Relaxed structures from a DFT study of an N vacancy near the interface of Si2N2O on Si(001)

They can include metastable forms and reference structures, such as a clean host or a free molecule. Learned potentials proposed many of the starting structures, and made any amorphous part.

A periodic cell (H8N49O25Si161, charge +1), relaxed in HSE06:
243
Lattice="11.5491 0 0 0 11.5491 0 -0.0578 0.2343 28.0609" pbc="T T T"
O 7.24 7.524 0.082
N 11.332 0.209 0.175
N 3.521 3.351 0.358
Si 9.515 3.917 0.735
Si 6.56 11.522 0.686
Si 1.39 0.331 0.891
Si 9.711 0.112 0.993
Si 5.112 3.711 0.962
Si 1.191 7.684 0.996
Si 5.838 7.656 0.953
Si 10.343 7.815 1.065
Si 2.094 4.004 1.16
Si 1.92 9.789 2.005
Si 5.821 1.821 2.136
Si 9.586 5.847 2.131
Si 5.98 9.685 2.135
Si 5.588 5.713 2.238
Si 9.54 2.07 2.263
Si 9.739 9.715 2.303
Si 1.678 2.069 2.424
Si 1.905 5.94 2.407
Si 3.9 9.767 3.391
Si 3.809 1.917 3.5
Si 7.626 5.801 3.5
Si 7.637 1.996 3.609
Si 11.452 5.764 3.629
Si 7.78 9.643 3.619
Si 0.107 9.742 3.625
Si 3.819 5.936 3.721
Si 11.367 2.041 3.756
Si 3.814 0.049 4.9
Si 7.698 0.051 4.943
Si 3.823 3.88 4.882
Si 7.669 3.929 4.932
Si 7.677 7.71 4.935
Si 11.525 7.765 4.928
Si 3.857 7.909 4.93
Si 11.513 0.072 5.021
Si 11.469 3.938 5.073
Si 1.918 0.076 6.31
Si 5.747 0.066 6.267
Si 1.923 3.895 6.285
Si 5.732 3.935 6.263
Si 1.916 7.79 6.282
Si 5.76 7.807 6.312
Si 9.6 7.752 6.311
Si 9.539 3.931 6.363
Si 9.583 11.6 6.351
Si 5.748 2.01 7.62
Si 1.936 5.831 7.617
Si 5.728 5.844 7.643
Si 1.915 1.999 7.664
Si 9.58 1.993 7.685
Si 9.584 5.843 7.7
Si 1.892 9.701 7.663
Si 5.756 9.728 7.67
Si 9.575 9.678 7.693
Si 3.839 2.025 9.001
Si 7.648 2.005 9.016
Si 11.527 2.003 9.007
Si 0.009 5.803 8.986
Si 3.818 5.82 9.018
Si 7.643 5.836 9.029
Si 3.823 9.717 9.022
Si 11.527 9.692 9.026
Si 7.653 9.723 9.055
Si 0.004 7.723 10.323
Si 3.821 7.758 10.331
Si -0.02 0.094 10.365
Si 3.831 0.127 10.365
Si 7.652 0.118 10.405
Si -0.007 3.903 10.4
Si 3.812 3.907 10.417
Si 7.655 3.904 10.408
Si 7.638 7.766 10.357
Si 9.609 7.728 11.628
Si 9.608 0.105 11.716
Si 1.91 0.165 11.72
Si 5.716 7.73 11.704
Si 1.916 7.759 11.692
Si 5.721 0.13 11.767
Si 1.891 3.9 11.813
Si 5.729 3.884 11.786
Si 9.605 3.894 11.753
Si 1.905 9.743 12.945
Si 9.62 9.656 12.934
Si 9.569 5.859 13.046
Si 5.692 9.681 12.981
Si 5.741 5.82 13.104
Si 1.921 5.871 13.11
Si 5.717 2.012 13.243
Si 9.651 1.98 13.158
Si 1.887 1.997 13.253
Si 7.666 9.549 14.193
Si 3.77 9.701 14.33
Si -0.004 9.829 14.26
Si 11.488 5.986 14.373
Si 7.731 1.937 14.506
Si 3.85 5.8 14.501
Si 7.671 5.781 14.45
Si 3.79 1.988 14.694
Si 11.506 2.038 14.665
Si -0.031 7.996 15.637
Si 7.66 11.372 15.584
Si 3.774 7.806 15.706
Si 7.596 7.754 15.711
Si -0.012 4.176 15.824
Si 7.817 3.888 15.87
Si 3.8 11.447 15.895
Si 11.432 11.501 15.914
Si 3.812 3.998 16.071
Si 9.553 8.226 16.884
Si 5.848 10.688 16.883
Si 1.839 7.865 17.044
Si 5.652 8.17 17.039
Si 9.373 11.124 17.149
Si 5.911 3.656 17.207
Si 1.821 11.118 17.222
Si 9.721 4.421 17.287
Si 1.789 4.614 17.288
N 1.876 9.461 17.937
O 9.31 0.993 18.015
N 1.654 6.282 17.971
N 9.116 9.592 18.028
N 6.102 2.192 18.254
H 10.038 3.358 18.26
Si 9.743 6.581 18.43
O 5.328 7.237 18.398
O 1.496 3.478 18.465
N 1.928 0.644 18.598
N 6.365 4.677 18.595
Si 6.161 0.499 18.71
N 8.247 7.168 19.073
Si 1.734 2.194 19.407
Si 5.516 5.937 19.364
Si 8.317 8.861 19.443
Si 8.869 1.449 19.49
Si 6.677 3.254 19.491
Si 1.078 6.534 19.604
N 10.995 7.036 19.622
Si 1.62 9.469 19.63
N 4.856 11.214 19.591
Si 3.306 0.322 19.695
N 7.494 0.497 19.877
N 4.112 5.055 19.873
H 7.9 6.692 19.898
O 6.85 9.422 19.911
N 3.373 2.02 19.961
N 8.276 3.013 19.972
O 0.062 9.646 20.031
N 2.09 7.896 20.206
O 10.133 1.15 20.462
Si 4.139 3.372 20.627
N 2.49 10.62 20.606
N 1.325 5.283 20.706
Si 10.833 8.384 20.705
Si 5.545 10.04 20.711
O 5.731 3.114 20.827
O 6.232 6.42 20.806
N 0.828 2.471 20.945
N 9.224 8.797 20.922
Si 2.994 5.416 21.078
N 4.771 8.594 21.322
Si 7.498 0.356 21.589
Si 10.874 2.035 21.603
Si 3.136 8.094 21.563
Si 8.467 3.258 21.683
O 10.079 3.459 21.82
Si 1.338 3.909 21.772
N 3.067 3.883 21.834
Si 5.909 7.444 22.046
N 6.03 11.148 21.985
H 7.739 4.439 22.125
O 11.492 8.174 22.185
N 3.139 6.561 22.291
Si 2.429 10.705 22.29
N 8.704 10.98 22.331
N 8.062 1.772 22.498
Si 8.66 9.299 22.451
N 7.169 8.437 22.715
N 2.603 9.112 22.807
O 3.614 11.641 22.76
O 1.166 11.233 23.107
Si 5.131 0.327 23.217
N 10.814 1.347 23.212
Si 9.154 0.701 23.406
N 5.122 2.049 23.358
H 6.015 2.523 23.39
N 0.814 4.334 23.433
N 5.359 6.423 23.456
Si 11.026 8.109 23.735
H 6.88 8.602 23.676
Si 3.739 5.975 23.779
O 7.914 6.036 23.903
N 9.673 9.142 23.906
Si 0.853 1.028 23.953
N 2.193 2.158 23.958
N 10.496 6.535 23.991
Si 3.867 2.644 24.308
Si 2.372 8.74 24.388
N 3.464 4.411 24.452
Si 11.336 5.169 24.453
Si 6.482 5.985 24.636
Si 1.869 3.71 24.66
N 0.791 8.295 24.846
N 5.426 11.393 24.822
Si 9.18 5.944 24.865
O 2.956 7.143 24.892
N 8.515 11.592 24.907
N 9.921 4.391 25.061
H 5.713 10.462 25.08
O 6.498 4.5 25.276
H 3.039 9.658 25.332
Si 9.168 10.051 25.281
O 0.65 0.6 25.505
O 6.37 7.163 25.753
N 0.752 5.613 25.903
N 4.137 2.115 25.961
Si 1.428 7.139 25.973
Si 5.443 1.018 26.075
N 6.889 1.989 26.143
O 8.025 9.21 26.089
N 9.845 1.74 26.303
N 1.635 3.281 26.324
O 8.841 6.7 26.266
O 10.377 10.482 26.285
Si 8.286 1.013 26.376
Si 9.805 3.435 26.465
Si 10.998 0.444 26.553
Si 6.896 3.644 26.627
Si 7.625 7.733 26.605
Si 2.945 2.464 27.149
Si 0.825 4.456 27.28
N 8.407 3.878 27.368
N 1.88 7.814 27.444
O 5.477 11.702 27.459
O 5.836 4.237 27.647
N 10.817 4.011 27.713
H 9.943 8.179 27.696
O 2.399 1.054 27.788
Si 3.206 9.021 27.756
N 8.16 0.323 28.006
O 4.486 8.014 28

A periodic cell (H8N49O25Si161, charge +1), relaxed in HSE06:
243
Lattice="11.5491 0 0 0 11.5491 0 -0.0578 0.2343 28.0609" pbc="T T T"
O 7.27 7.518 0.09
N 11.297 0.212 0.212
N 3.506 3.298 0.377
Si 9.527 3.941 0.711
Si 6.54 11.52 0.687
Si 1.369 0.359 0.912
Si 5.096 3.711 0.947
Si 1.216 7.866 0.873
Si 9.678 0.124 1.024
Si 5.879 7.677 0.974
Si 10.356 7.839 1.029
Si 2.102 4.071 1.113
Si 1.878 9.843 2.046
Si 5.811 1.83 2.13
Si 9.61 5.873 2.111
Si 5.976 9.699 2.147
Si 5.601 5.712 2.231
Si 9.531 2.103 2.258
Si 1.951 6.032 2.319
Si 9.723 9.715 2.304
Si 1.667 2.134 2.394
Si 3.886 9.78 3.383
Si 3.793 1.939 3.486
Si 7.644 5.814 3.489
Si 7.628 2.019 3.602
Si 11.494 5.824 3.586
Si 7.774 9.656 3.629
Si 0.085 9.782 3.631
Si 11.367 2.08 3.742
Si 3.822 5.947 3.702
Si 3.811 0.069 4.888
Si 7.7 0.074 4.939
Si 3.821 3.899 4.874
Si 7.675 3.949 4.929
Si 7.678 7.719 4.934
Si 11.529 7.796 4.923
Si 3.859 7.919 4.919
Si 11.508 0.114 5.017
Si 11.484 3.988 5.041
Si 1.917 0.094 6.302
Si 5.744 0.087 6.258
Si 9.582 0.076 6.349
Si 1.924 3.913 6.277
Si 5.732 3.956 6.255
Si 9.554 3.959 6.345
Si 1.919 7.806 6.275
Si 5.759 7.819 6.307
Si 9.603 7.77 6.307
Si 5.749 2.03 7.613
Si 1.935 5.846 7.613
Si 5.726 5.858 7.641
Si 1.915 2.017 7.656
Si 9.587 2.021 7.676
Si 9.586 5.861 7.696
Si 1.893 9.718 7.656
Si 5.755 9.746 7.661
Si 9.576 9.698 7.688
Si -0.019 2.017 9.005
Si 3.839 2.041 8.995
Si 7.651 2.026 9.007
Si 0.009 5.816 8.985
Si 3.816 5.833 9.016
Si 7.643 5.849 9.024
Si 3.824 9.733 9.016
Si 7.652 9.739 9.048
Si 11.527 9.706 9.023
Si 0.003 7.736 10.322
Si 3.82 7.772 10.326
Si 7.638 7.781 10.349
Si -0.019 0.107 10.363
Si 3.831 0.141 10.361
Si 7.655 0.136 10.398
Si -0.007 3.915 10.4
Si 3.81 3.92 10.416
Si 7.654 3.918 10.407
Si 9.606 7.74 11.626
Si 9.608 0.116 11.715
Si 1.911 0.175 11.718
Si 5.716 7.74 11.698
Si 1.916 7.769 11.691
Si 5.723 0.142 11.762
Si 1.891 3.909 11.814
Si 5.728 3.894 11.785
Si 9.604 3.904 11.754
Si 9.616 9.666 12.934
Si 1.904 9.752 12.944
Si 9.566 5.87 13.044
Si 5.694 9.69 12.974
Si 5.739 5.83 13.102
Si 1.92 5.881 13.111
Si 5.716 2.02 13.244
Si 9.649 1.989 13.162
Si 1.887 2.005 13.255
Si 7.662 9.555 14.195
Si 3.773 9.703 14.324
Si -0.008 9.833 14.258
Si 11.485 5.998 14.371
Si 7.728 1.942 14.511
Si 3.851 5.806 14.504
Si 7.667 5.784 14.45
Si 3.79 1.993 14.699
Si 11.507 2.043 14.67
Si -0.032 8.004 15.643
Si 7.649 11.375 15.592
Si 3.771 7.812 15.708
Si 7.591 7.756 15.71
Si -0.008 4.189 15.822
Si 7.813 3.893 15.875
Si 3.798 11.444 15.891
Si 11.424 11.498 15.916
Si 3.818 4.005 16.081
Si 9.547 8.223 16.886
Si 5.838 10.684 16.893
Si 5.648 8.166 17.043
Si 1.84 7.871 17.054
Si 5.916 3.654 17.229
Si 1.819 11.11 17.213
Si 9.363 11.114 17.153
Si 9.723 4.418 17.284
Si 1.793 4.639 17.288
O 9.301 0.982 18.022
N 1.667 6.301 17.993
N 1.876 9.46 17.957
N 9.098 9.583 18.036
N 6.116 2.184 18.272
H 10.03 3.352 18.258
Si 9.742 6.573 18.427
O 5.327 7.23 18.401
O 1.482 3.498 18.453
N 1.935 0.659 18.564
N 6.364 4.67 18.624
Si 6.151 0.488 18.727
N 8.239 7.148 19.066
Si 1.742 2.204 19.369
Si 5.516 5.942 19.385
Si 8.292 8.84 19.443
Si 8.866 1.425 19.501
Si 6.686 3.246 19.515
Si 1.083 6.54 19.629
N 10.992 7.026 19.626
Si 1.592 9.465 19.644
N 4.836 11.2 19.614
Si 3.3 0.345 19.673
N 7.488 0.477 19.89
N 3.386 2.042 19.91
N 4.114 5.072 19.911
H 7.9 6.672 19.895
O 6.824 9.4 19.916
N 8.288 2.99 19.998
O 0.026 9.648 20.015
N 2.065 7.917 20.276
O 10.135 1.101 20.463
Si 4.141 3.381 20.623
N 2.408 10.687 20.597
N 1.328 5.275 20.714
Si 10.809 8.379 20.693
Si 5.528 10.014 20.73
O 5.731 3.105 20.842
O 6.232 6.436 20.819
N 0.842 2.44 20.911
N 9.194 8.76 20.926
Si 2.993 5.412 21.127
N 4.731 8.585 21.358
Si 7.497 0.329 21.6
Si 10.914 1.966 21.589
Si 8.499 3.218 21.708
Si 3.096 8.079 21.674
Si 1.335 3.88 21.751
N 3.058 3.851 21.83
O 10.114 3.377 21.859
N 6.025 11.132 22
Si 5.875 7.427 22.077
H 7.791 4.407 22.162
O 11.478 8.21 22.176
Si 2.513 10.712 22.25
N 8.702 10.94 22.326
N 3.091 6.542 22.36
N 8.093 1.732 22.517
Si 8.629 9.263 22.455
O 3.611 0.214 22.647
N 7.132 8.435 22.729
N 2.647 9.172 22.889
Si 5.127 0.344 23.211
N 10.903 1.194 23.173
Si 9.169 0.638 23.406
N 5.149 2.053 23.394
N 0.799 4.267 23.401
H 6.036 2.534 23.455
N 5.341 6.402 23.468
O 1.342 11.02 23.484
Si 10.978 8.072 23.709
H 6.818 8.657 23.671
Si 3.713 5.985 23.868
O 7.902 6.027 23.893
N 10.48 6.494 23.919
N 9.642 9.113 23.91
N 2.191 2.114 23.98
Si 0.873 1.022 24.056
Si 3.876 2.641 24.331
Si 1.881 9.514 24.344
N 3.466 4.357 24.432
Si 11.333 5.139 24.404
Si 6.473 5.961 24.632
Si 1.865 3.709 24.657
Si 9.177 5.924 24.84
N 0.735 8.363 24.81
N 5.346 11.372 24.816
N 8.512 11.569 24.909
N 9.913 4.368 25.027
O 3.025 6.948 25.034
H 5.513 10.415 25.085
O 6.5 4.465 25.254
Si 9.152 10.025 25.292
H 2.693 10.008 25.454
O 0.636 0.607 25.591
N 0.767 5.626 25.79
O 6.374 7.107 25.785
Si 1.56 7.154 25.795
N 4.12 2.098 25.979
Si 5.415 0.994 26.08
N 6.867 1.963 26.137
O 8.006 9.19 26.092
O 8.866 6.697 26.238
N 9.825 1.736 26.298
N 1.625 3.282 26.321
O 10.369 10.472 26.286
Si 8.267 1.002 26.377
Si 9.802 3.438 26.45
Si 10.954 0.441 26.605
Si 6.887 3.625 26.616
Si 7.634 7.705 26.607
Si 2.92 2.448 27.158
Si 0.83 4.523 27.217
N 8.401 3.875 27.352
N 1.906 7.689 27.378
O 5.459 11.674 27.459
O 5.82 4.221 27.626
N 10.823 4.05 27.674
H 9.9 8.214 27.679
O 2.368 1.028 27.777
N 8.145 0.323 28.01
Si 3.371 6.874 27.992
O 4.499 8.077 28.042

A periodic cell (H8N49O25Si161, net moment 1 μB), relaxed in HSE06:
243
Lattice="11.5491 0 0 0 11.5491 0 -0.0578 0.2343 28.0609" pbc="T T T"
O 7.159 7.536 0.026
N 11.319 0.206 0.187
N 3.523 3.299 0.382
Si 9.543 3.929 0.728
Si 6.553 11.53 0.696
Si 1.372 0.384 0.901
Si 5.778 7.673 0.923
Si 9.7 0.125 1.004
Si 5.108 3.709 0.95
Si 1.216 7.902 1.043
Si 2.122 4.086 1.115
Si 10.34 7.865 1.099
Si 5.825 1.834 2.146
Si 9.6 5.871 2.125
Si 5.949 9.691 2.128
Si 1.869 9.9 2.116
Si 5.578 5.725 2.224
Si 9.542 2.092 2.267
Si 9.713 9.749 2.344
Si 1.681 2.15 2.399
Si 1.923 6.025 2.377
Si 3.888 9.797 3.413
Si 3.801 1.94 3.497
Si 7.626 5.819 3.484
Si 7.638 2.018 3.615
Si 11.471 5.804 3.616
Si 7.744 9.663 3.628
Si 3.817 5.95 3.72
Si 0.068 9.81 3.677
Si 11.377 2.079 3.75
Si 3.816 0.082 4.913
Si 3.822 3.899 4.886
Si 7.667 3.955 4.931
Si 7.67 7.723 4.934
Si 11.525 7.797 4.933
Si 3.858 7.923 4.933
Si 7.682 0.074 4.951
Si 11.501 0.133 5.054
Si 11.472 3.977 5.066
Si 1.918 0.101 6.322
Si 5.741 0.096 6.283
Si 1.921 3.914 6.287
Si 5.731 3.955 6.267
Si 1.916 7.808 6.285
Si 5.758 7.822 6.318
Si 9.595 7.77 6.311
Si 9.565 0.081 6.364
Si 9.539 3.958 6.358
Si 5.747 2.036 7.633
Si 1.933 5.848 7.621
Si 1.914 2.022 7.671
Si 9.571 2.023 7.691
Si 5.726 5.86 7.65
Si 9.581 5.863 7.704
Si 1.891 9.719 7.666
Si 5.755 9.746 7.674
Si 9.571 9.697 7.695
Si 3.837 2.044 9.01
Si 7.645 2.027 9.029
Si 11.522 2.018 9.009
Si 0.007 5.816 8.99
Si 3.815 5.833 9.024
Si 7.641 5.85 9.037
Si 3.822 9.731 9.026
Si 11.524 9.704 9.027
Si 7.651 9.737 9.06
Si 0.001 7.735 10.327
Si 3.819 7.771 10.335
Si -0.022 0.105 10.363
Si 3.829 0.14 10.368
Si 7.652 0.132 10.41
Si -0.01 3.914 10.404
Si 3.809 3.922 10.426
Si 7.654 3.92 10.421
Si 7.638 7.78 10.364
Si 9.61 7.735 11.636
Si 9.61 0.11 11.719
Si 1.907 0.174 11.72
Si 5.713 7.74 11.71
Si 1.913 7.767 11.697
Si 5.719 0.138 11.77
Si 1.888 3.906 11.819
Si 5.726 3.893 11.794
Si 9.607 3.901 11.762
Si 9.621 9.664 12.941
Si 1.902 9.752 12.946
Si 5.687 9.69 12.986
Si 5.739 5.827 13.108
Si 1.919 5.877 13.113
Si 9.573 5.864 13.055
Si 5.714 2.016 13.247
Si 9.655 1.981 13.163
Si 1.885 2 13.257
Si 7.664 9.553 14.194
Si 3.763 9.707 14.335
Si -0.002 9.831 14.269
Si 11.492 5.987 14.385
Si 7.732 1.934 14.504
Si 3.848 5.799 14.503
Si 7.67 5.779 14.45
Si 3.787 1.984 14.699
Si 11.508 2.035 14.676
Si -0.022 7.998 15.646
Si 7.654 11.372 15.59
Si 3.767 7.806 15.7
Si 7.596 7.753 15.704
Si -0.006 4.173 15.834
Si 7.819 3.881 15.865
Si 3.792 11.444 15.911
Si 11.438 11.496 15.929
Si 3.812 3.993 16.073
Si 9.553 8.224 16.877
Si 5.842 10.677 16.887
Si 5.649 8.161 17.024
Si 1.847 7.855 17.061
Si 9.371 11.119 17.149
Si 5.913 3.629 17.199
Si 9.719 4.417 17.285
Si 1.796 4.599 17.305
Si 1.821 11.098 17.255
O 9.302 0.982 18.02
N 1.659 6.271 17.978
N 1.893 9.443 17.959
N 9.112 9.587 18.017
N 6.095 2.168 18.248
H 10.033 3.352 18.257
Si 9.747 6.578 18.421
O 5.316 7.202 18.356
O 1.515 3.437 18.458
N 1.904 0.593 18.648
N 6.379 4.653 18.573
Si 6.145 0.476 18.723
N 8.247 7.165 19.046
Si 5.507 5.905 19.33
Si 1.732 2.163 19.427
Si 8.309 8.855 19.435
Si 8.862 1.428 19.5
Si 6.679 3.234 19.482
Si 1.077 6.53 19.616
N 10.993 7.03 19.61
N 4.846 11.181 19.598
Si 3.293 0.274 19.747
Si 1.63 9.452 19.66
N 4.11 5.007 19.823
N 7.483 0.48 19.881
H 7.874 6.682 19.856
O 6.836 9.403 19.89
N 3.374 1.976 19.967
N 8.275 2.994 19.965
O 0.059 9.642 20.009
N 2.083 7.88 20.228
O 10.13 1.133 20.464
Si 4.139 3.338 20.611
N 1.323 5.261 20.688
O 6.241 6.405 20.741
Si 10.828 8.384 20.688
Si 5.537 10.004 20.722
N 2.502 10.57 20.672
O 5.733 3.092 20.815
N 0.821 2.462 20.947
N 9.22 8.8 20.904
Si 3.002 5.385 21.037
N 4.767 8.563 21.326
Si 7.482 0.339 21.597
Si 10.871 2.021 21.607
Si 3.126 8.068 21.611
Si 8.462 3.244 21.68
O 10.072 3.446 21.813
Si 1.339 3.902 21.777
N 3.063 3.854 21.798
Si 5.918 7.395 22.013
N 6.021 11.118 21.99
H 7.728 4.425 22.109
N 3.188 6.507 22.242
O 11.485 8.161 22.158
N 8.693 10.968 22.331
Si 8.657 9.284 22.444
Si 2.422 10.609 22.378
N 8.055 1.759 22.494
N 7.172 8.41 22.679
O 3.611 11.547 22.849
N 2.584 9.025 22.899
O 1.14 11.22 23.099
N 10.807 1.339 23.213
Si 5.133 0.263 23.252
H 6.015 2.47 23.342
Si 9.153 0.69 23.404
N 5.129 1.984 23.357
N 0.829 4.339 23.434
N 5.434 6.308 23.353
H 6.853 8.59 23.628
Si 3.798 5.948 23.746
Si 11.046 8.113 23.715
N 2.193 2.137 23.95
O 7.958 6.014 23.871
N 9.677 9.136 23.89
Si 0.854 1.011 23.953
N 10.509 6.537 23.994
Si 3.878 2.608 24.295
N 3.513 4.358 24.396
Si 11.374 5.185 24.481
Si 2.441 8.53 24.518
Si 1.908 3.711 24.633
Si 6.517 5.952 24.579
O 3.216 7.088 24.794
N 0.776 8.296 24.846
Si 9.198 5.929 24.862
N 5.464 11.363 24.858
N 8.527 11.588 24.908
N 9.94 4.381 25.059
H 5.582 10.411 25.165
O 6.545 4.49 25.271
Si 9.173 10.04 25.27
H 3.047 9.518 25.422
O 0.643 0.604 25.511
O 6.362 7.154 25.675
N 0.721 5.672 25.92
N 4.135 2.094 25.959
Si 5.445 1.009 26.087
O 8.024 9.197 26.067
N 6.892 1.981 26.153
N 9.845 1.735 26.315
N 1.659 3.318 26.305
O 8.807 6.676 26.261
Si 0.563 7.372 26.31
O 10.372 10.473 26.291
Si 8.289 1.006 26.377
Si 9.829 3.433 26.469
Si 10.995 0.437 26.558
Si 6.918 3.64 26.627
Si 7.594 7.723 26.563
Si 2.94 2.464 27.138
Si 0.842 4.511 27.24
N 8.427 3.875 27.376
N 1.76 7.798 27.479
O 5.457 11.714 27.486
O 5.845 4.227 27.641
N 10.849 3.998 27.721
Si 3.263 6.887 27.669
O 2.37 1.054 27.771
H 9.801 8.283 27.78
N 8.153 0.321 28.016
O 4.383 8.059 28.019

A periodic cell (H8N49O25Si161, charge -1), relaxed in HSE06:
243
Lattice="11.5491 0 0 0 11.5491 0 -0.0578 0.2343 28.0609" pbc="T T T"
O 7.149 7.536 0.029
N 11.337 0.194 0.194
N 3.541 3.262 0.423
Si 9.55 3.937 0.716
Si 6.562 11.524 0.69
Si 1.392 0.347 0.916
Si 5.767 7.673 0.915
Si 9.715 0.104 1.011
Si 5.119 3.705 0.963
Si 10.372 7.848 0.962
Si 1.252 7.867 0.954
Si 2.134 4.088 1.102
Si 5.838 1.829 2.15
Si 9.614 5.896 2.078
Si 5.954 9.686 2.124
Si 1.876 9.853 2.094
Si 5.579 5.728 2.223
Si 9.556 2.087 2.251
Si 9.739 9.697 2.315
Si 1.684 2.147 2.385
Si 1.922 6.029 2.357
Si 3.891 9.791 3.403
Si 3.804 1.938 3.488
Si 7.643 5.83 3.459
Si 7.657 2.013 3.608
Si 11.471 5.809 3.589
Si 7.768 9.659 3.606
Si 11.385 2.071 3.741
Si 3.812 5.951 3.71
Si 0.078 9.787 3.661
Si 3.819 0.078 4.903
Si 7.695 0.065 4.939
Si 3.825 3.899 4.876
Si 7.677 3.96 4.911
Si 7.678 7.725 4.921
Si 11.53 7.787 4.926
Si 3.864 7.921 4.928
Si 11.511 0.117 5.035
Si 11.472 3.978 5.044
Si 1.922 0.098 6.313
Si 5.749 0.093 6.27
Si 1.921 3.916 6.274
Si 5.739 3.958 6.252
Si 9.545 3.958 6.346
Si 1.92 7.805 6.28
Si 5.766 7.82 6.309
Si 9.601 7.767 6.304
Si 9.577 0.074 6.352
Si 5.754 2.037 7.62
Si 1.938 5.845 7.616
Si 5.732 5.859 7.642
Si 1.916 2.023 7.661
Si 9.577 2.02 7.678
Si 9.585 5.86 7.698
Si 1.895 9.717 7.66
Si 5.761 9.746 7.666
Si 9.577 9.694 7.689
Si 3.841 2.046 9
Si 7.651 2.027 9.02
Si 11.526 2.018 9.003
Si 0.01 5.816 8.986
Si 3.82 5.832 9.018
Si 7.646 5.849 9.032
Si 3.827 9.731 9.02
Si 11.528 9.703 9.024
Si 7.656 9.737 9.055
Si 0.004 7.735 10.325
Si 3.822 7.771 10.331
Si -0.019 0.106 10.361
Si 3.832 0.142 10.362
Si 7.656 0.133 10.406
Si -0.007 3.914 10.402
Si 3.812 3.921 10.422
Si 7.657 3.918 10.418
Si 7.641 7.78 10.361
Si 9.612 7.738 11.636
Si 9.612 0.113 11.719
Si 1.91 0.175 11.718
Si 5.716 7.741 11.708
Si 1.916 7.768 11.695
Si 5.722 0.14 11.767
Si 1.89 3.907 11.818
Si 5.729 3.893 11.793
Si 9.61 3.902 11.762
Si 9.623 9.666 12.944
Si 1.903 9.754 12.948
Si 5.689 9.692 12.986
Si 5.74 5.829 13.108
Si 1.92 5.879 13.114
Si 9.575 5.867 13.055
Si 5.715 2.017 13.249
Si 9.656 1.983 13.166
Si 1.887 2.001 13.259
Si 7.665 9.557 14.198
Si 3.765 9.709 14.337
Si -0.001 9.834 14.274
Si 11.492 5.993 14.388
Si 7.733 1.937 14.509
Si 3.849 5.803 14.506
Si 7.671 5.783 14.454
Si 3.788 1.985 14.704
Si 11.51 2.038 14.681
Si 7.653 11.375 15.597
Si 3.764 7.81 15.706
Si 7.597 7.757 15.71
Si -0.024 8.004 15.656
Si -0.006 4.181 15.837
Si 7.816 3.885 15.871
Si 3.792 11.443 15.916
Si 11.439 11.497 15.938
Si 3.811 3.998 16.076
Si 9.551 8.228 16.889
Si 5.842 10.682 16.898
Si 5.648 8.162 17.03
Si 1.845 7.859 17.076
Si 5.909 3.634 17.209
Si 9.368 11.122 17.16
Si 9.717 4.424 17.289
Si 1.795 4.608 17.313
Si 1.823 11.097 17.269
O 9.302 0.983 18.029
N 1.66 6.277 17.986
N 1.891 9.444 17.973
N 9.104 9.591 18.026
N 6.092 2.171 18.25
H 10.03 3.353 18.253
O 1.514 3.43 18.445
Si 9.749 6.583 18.436
O 5.316 7.203 18.359
N 6.373 4.658 18.58
Si 6.139 0.479 18.737
N 1.907 0.596 18.653
N 8.246 7.172 19.052
Si 5.506 5.913 19.347
Si 1.731 2.167 19.431
Si 8.86 1.428 19.512
Si 6.677 3.236 19.486
Si 8.301 8.86 19.453
Si 1.084 6.526 19.636
N 10.994 7.023 19.621
N 4.838 11.182 19.604
Si 1.624 9.453 19.68
Si 3.287 0.28 19.765
N 7.479 0.481 19.888
N 4.117 5.02 19.852
H 7.868 6.688 19.86
O 6.827 9.407 19.907
N 3.376 1.986 19.968
N 8.273 2.996 19.964
O 0.05 9.636 20.017
N 2.078 7.884 20.247
O 10.128 1.136 20.473
Si 4.142 3.343 20.632
N 1.341 5.244 20.682
O 6.245 6.429 20.746
Si 10.824 8.376 20.705
Si 5.525 10.013 20.746
N 2.49 10.578 20.687
O 5.737 3.088 20.819
N 0.821 2.455 20.938
N 9.216 8.799 20.915
Si 3.005 5.392 21.073
N 4.75 8.573 21.349
Si 7.474 0.344 21.61
Si 10.87 2.031 21.617
Si 8.454 3.245 21.684
Si 3.103 8.086 21.651
O 10.062 3.453 21.799
Si 1.355 3.878 21.791
N 3.08 3.857 21.823
Si 5.909 7.407 22.029
N 6.002 11.148 21.996
H 7.721 4.43 22.108
O 11.475 8.146 22.171
N 3.157 6.523 22.278
N 8.687 10.971 22.337
Si 2.402 10.632 22.401
N 8.047 1.764 22.498
Si 8.658 9.287 22.459
N 7.161 8.43 22.685
O 3.593 11.585 22.837
N 2.558 9.051 22.933
O 1.131 11.282 23.099
N 10.791 1.363 23.226
Si 5.108 0.318 23.251
Si 9.151 0.697 23.411
N 5.065 2.036 23.373
H 5.943 2.536 23.4
N 0.8 4.307 23.373
N 5.422 6.313 23.352
H 6.845 8.608 23.637
Si 11.043 8.082 23.737
Si 3.787 5.984 23.784
O 7.938 6.03 23.875
N 9.679 9.129 23.896
Si 0.854 1.071 23.977
N 2.135 2.229 24
N 10.475 6.511 23.981
Si 3.791 2.654 24.32
Si 11.317 5.119 24.39
N 3.49 4.415 24.453
Si 6.501 5.963 24.586
Si 2.391 8.543 24.566
Si 1.846 3.898 24.782
O 3.259 7.148 24.831
N 5.465 11.388 24.84
Si 9.175 5.927 24.876
N 0.756 8.215 24.869
N 8.527 11.586 24.912
N 9.887 4.36 25.039
H 5.64 10.437 25.12
O 6.536 4.5 25.281
Si 9.173 10.035 25.274
H 2.969 9.568 25.446
O 0.64 0.588 25.515
N 0.89 5.41 25.715
O 6.327 7.171 25.674
N 4.138 2.095 25.97
Si 5.45 1.022 26.076
O 8.005 9.195 26.051
N 6.903 1.986 26.151
N 9.85 1.728 26.327
O 8.746 6.647 26.27
O 10.36 10.472 26.307
Si 8.294 1.003 26.382
N 1.681 3.197 26.397
Si 0.426 7.257 26.37
Si 9.818 3.428 26.459
Si 11 0.43 26.567
Si 6.917 3.643 26.629
Si 7.569 7.725 26.562
Si 2.968 2.398 27.184
Si 0.854 4.447 27.222
N 8.424 3.868 27.38
N 1.806 7.727 27.415
Si 3.313 6.872 27.547
O 5.477 11.717 27.474
N 10.843 4.011 27.697
O 5.85 4.224 27.652
O 2.448 0.968 27.826
H 9.58 8.41 27.801
N 8.162 0.314 28.022
O 4.398 8.058 27.994
